Relaxed structures from a DFT study of one Cs atom on free-standing monolayer h-BN with a four-atom hole (one B and its three neighbours)

They can include metastable forms and reference structures, such as a clean host or a free molecule. Learned potentials proposed many of the starting structures, and made any amorphous part.

A slab (B35CsN33, net moment 1 μB), relaxed in r2SCAN+rVV10:
69
Lattice="14.9964 0 0 -7.4982 12.9873 0 0 0 14" pbc="T T F"
B 7.497 -0.001 5.797
N 2.245 1.293 5.822
N 12.749 1.293 5.822
N 4.918 1.425 5.817
N 7.497 1.442 5.813
N 10.076 1.425 5.817
B -0.932 2.125 5.784
B 0.93 2.125 5.785
B 3.595 2.08 5.817
B 6.209 2.149 5.816
B 8.785 2.148 5.816
B 11.399 2.08 5.817
N 3.691 3.547 5.815
N 11.303 3.547 5.816
N -1.209 3.59 5.79
N 1.206 3.59 5.79
N 6.231 3.595 5.822
N 8.763 3.595 5.823
B -2.455 4.295 5.796
B 2.453 4.295 5.795
B 4.961 4.297 5.814
B 7.497 4.321 5.821
B 10.033 4.297 5.815
B -0.001 4.355 5.779
N -2.495 5.76 5.79
N -0.001 5.795 5.778
N 2.492 5.76 5.789
N 4.995 5.766 5.811
N 7.497 5.781 5.822
N 9.999 5.766 5.811
B -3.745 6.489 5.795
B -1.252 6.497 5.777
B 1.25 6.497 5.777
B 3.742 6.489 5.794
B 6.251 6.518 5.814
B 8.743 6.518 5.814
N -3.763 7.946 5.788
N -1.255 7.944 5.774
N 1.253 7.944 5.774
N 3.76 7.946 5.787
N 6.27 7.998 5.814
N 8.724 7.998 5.815
B -5.012 8.69 5.792
B -2.504 8.658 5.776
B -0.001 8.662 5.771
B 2.502 8.658 5.775
B 5.009 8.69 5.791
B 7.497 8.8 5.818
N -5.013 10.141 5.786
N -2.498 10.101 5.777
N -0.001 10.109 5.774
N 2.496 10.101 5.776
N 5.011 10.141 5.785
N 7.497 10.36 5.828
B -3.738 10.818 5.78
B -1.251 10.829 5.778
B 1.249 10.829 5.777
B 3.736 10.818 5.779
B -6.154 11.044 5.793
B 6.152 11.044 5.794
N -3.789 12.25 5.793
N 3.787 12.25 5.792
N -1.265 12.271 5.791
N 1.262 12.271 5.791
B -5.149 12.801 5.798
B 5.146 12.801 5.797
B -2.541 12.977 5.797
B 2.539 12.977 5.796
Cs 0.002 0.144 8.229

A slab (B35CsN33, net moment 1 μB), relaxed in r2SCAN+rVV10:
69
Lattice="14.9964 0 0 -7.4982 12.9873 0 0 0 14" pbc="T T F"
B -0.94 2.093 5.531
B 0.899 2.092 5.53
N 2.232 1.286 5.577
N 12.724 1.286 5.578
N 4.899 1.42 5.581
N 7.478 1.437 5.581
N 10.057 1.42 5.581
B 3.57 2.066 5.574
B 6.189 2.143 5.578
B 8.767 2.143 5.578
B 11.386 2.066 5.575
N 3.671 3.542 5.582
N 11.285 3.542 5.583
N -1.224 3.578 5.589
N 1.184 3.578 5.587
N 6.212 3.59 5.581
N 8.744 3.59 5.581
B 2.437 4.288 5.577
B 4.943 4.292 5.579
B 7.478 4.317 5.58
B 10.013 4.292 5.58
B 12.519 4.288 5.579
B -0.02 4.35 5.555
N -2.513 5.753 5.588
N -0.02 5.79 5.577
N 2.472 5.753 5.587
N 4.976 5.762 5.585
N 7.478 5.777 5.584
N 9.98 5.762 5.585
B -1.273 6.495 5.576
B 1.233 6.495 5.576
B 3.726 6.487 5.583
B 6.233 6.518 5.583
B 8.723 6.518 5.583
B 11.23 6.487 5.584
N -3.782 7.94 5.587
N -1.274 7.938 5.583
N 1.234 7.938 5.583
N 3.741 7.94 5.587
N 6.252 7.995 5.587
N 8.704 7.996 5.587
B -2.526 8.655 5.582
B -0.02 8.659 5.58
B 2.485 8.655 5.583
B 4.993 8.69 5.585
B 9.963 8.69 5.585
B 7.478 8.807 5.585
N -5.035 10.137 5.588
N -2.519 10.096 5.586
N -0.02 10.104 5.583
N 2.478 10.096 5.586
N 4.994 10.137 5.589
N 7.478 10.361 5.589
B -3.763 10.814 5.585
B -1.272 10.824 5.582
B 1.232 10.824 5.582
B 3.722 10.814 5.585
B -6.179 11.051 5.585
B 6.138 11.051 5.585
N -3.812 12.246 5.587
N 3.772 12.246 5.588
N -1.285 12.266 5.583
N 1.244 12.266 5.583
B -5.178 12.789 5.58
B 5.138 12.789 5.58
B -2.564 12.971 5.58
B -0.02 12.98 5.58
B 2.523 12.971 5.58
Cs -0.008 2.897 8.47

A slab (B35CsN33, net moment 1 μB), relaxed in r2SCAN+rVV10:
69
Lattice="14.9964 0 0 -7.4982 12.9873 0 0 0 14" pbc="T T F"
B 6.158 11.129 5.53
B 5.238 12.722 5.533
N 2.286 1.298 5.59
N 12.769 1.292 5.578
N 4.948 1.418 5.588
N 7.52 1.431 5.586
N 10.095 1.411 5.584
B -0.987 2.11 5.581
B 1.019 2.113 5.586
B 3.632 2.075 5.586
B 6.237 2.141 5.584
B 8.81 2.136 5.58
B 11.424 2.06 5.575
N 3.722 3.542 5.588
N 11.319 3.534 5.581
N -1.2 3.565 5.588
N 1.238 3.561 5.59
N 6.256 3.589 5.585
N 8.783 3.586 5.582
B -2.451 4.284 5.581
B 0.016 4.324 5.586
B 2.49 4.285 5.586
B 4.992 4.297 5.585
B 7.52 4.319 5.581
B 10.048 4.29 5.579
N -2.481 5.744 5.583
N 2.514 5.744 5.588
N 0.016 5.76 5.587
N 5.019 5.764 5.587
N 7.517 5.78 5.583
N 10.014 5.759 5.581
B -3.731 6.481 5.58
B -1.238 6.475 5.582
B 1.267 6.474 5.584
B 3.766 6.484 5.585
B 6.274 6.527 5.581
B 8.759 6.523 5.579
N -3.745 7.933 5.583
N -1.24 7.92 5.584
N 1.262 7.917 5.584
N 3.774 7.936 5.588
N 6.289 8.004 5.584
N 8.74 8.001 5.582
B -2.49 8.644 5.582
B 0.011 8.642 5.581
B 2.512 8.639 5.577
B -4.995 8.689 5.581
B 5.025 8.7 5.578
B 7.516 8.829 5.575
N -4.991 10.132 5.588
N -2.483 10.087 5.587
N 0.008 10.088 5.584
N 2.496 10.077 5.578
N 5.014 10.14 5.587
N 7.522 10.379 5.578
B -3.726 10.806 5.586
B -1.239 10.814 5.583
B 1.258 10.809 5.577
B 3.743 10.797 5.555
B -6.145 11.044 5.581
N -3.776 12.246 5.589
N 3.809 12.225 5.589
N -1.247 12.259 5.587
N 1.281 12.254 5.588
B -5.139 12.78 5.586
B -2.523 12.968 5.586
B 0.019 12.973 5.584
B 2.568 12.955 5.579
Cs 4.999 11.516 8.47
